Relaxed crystal structures

AgCuS (Pnma), relaxed in PBE:
{"group": "Pnma", "cell": {"a": 8.379, "b": 4.012, "c": 6.65}, "sites": [["Ag", "4c", 0.0121, 0.25, 0.1826], ["Cu", "4c", 0.2392, 0.25, 0.7855], ["S", "4c", 0.2319, 0.25, 0.4358]]}

K2Cu2TiS4 (P42/nnm), relaxed in PBE:
{"group": "P4_2/nnm", "origin": 1, "cell": {"a": 5.586, "c": 12.995}, "sites": [["K", "4f", 0.75, 0.75, 0.75], ["Ti", "2a", 0, 0, 0], ["Cu", "4c", 0.5, 0, 0], ["S", "8m", 0.2387, 0.2387, 0.0994]]}
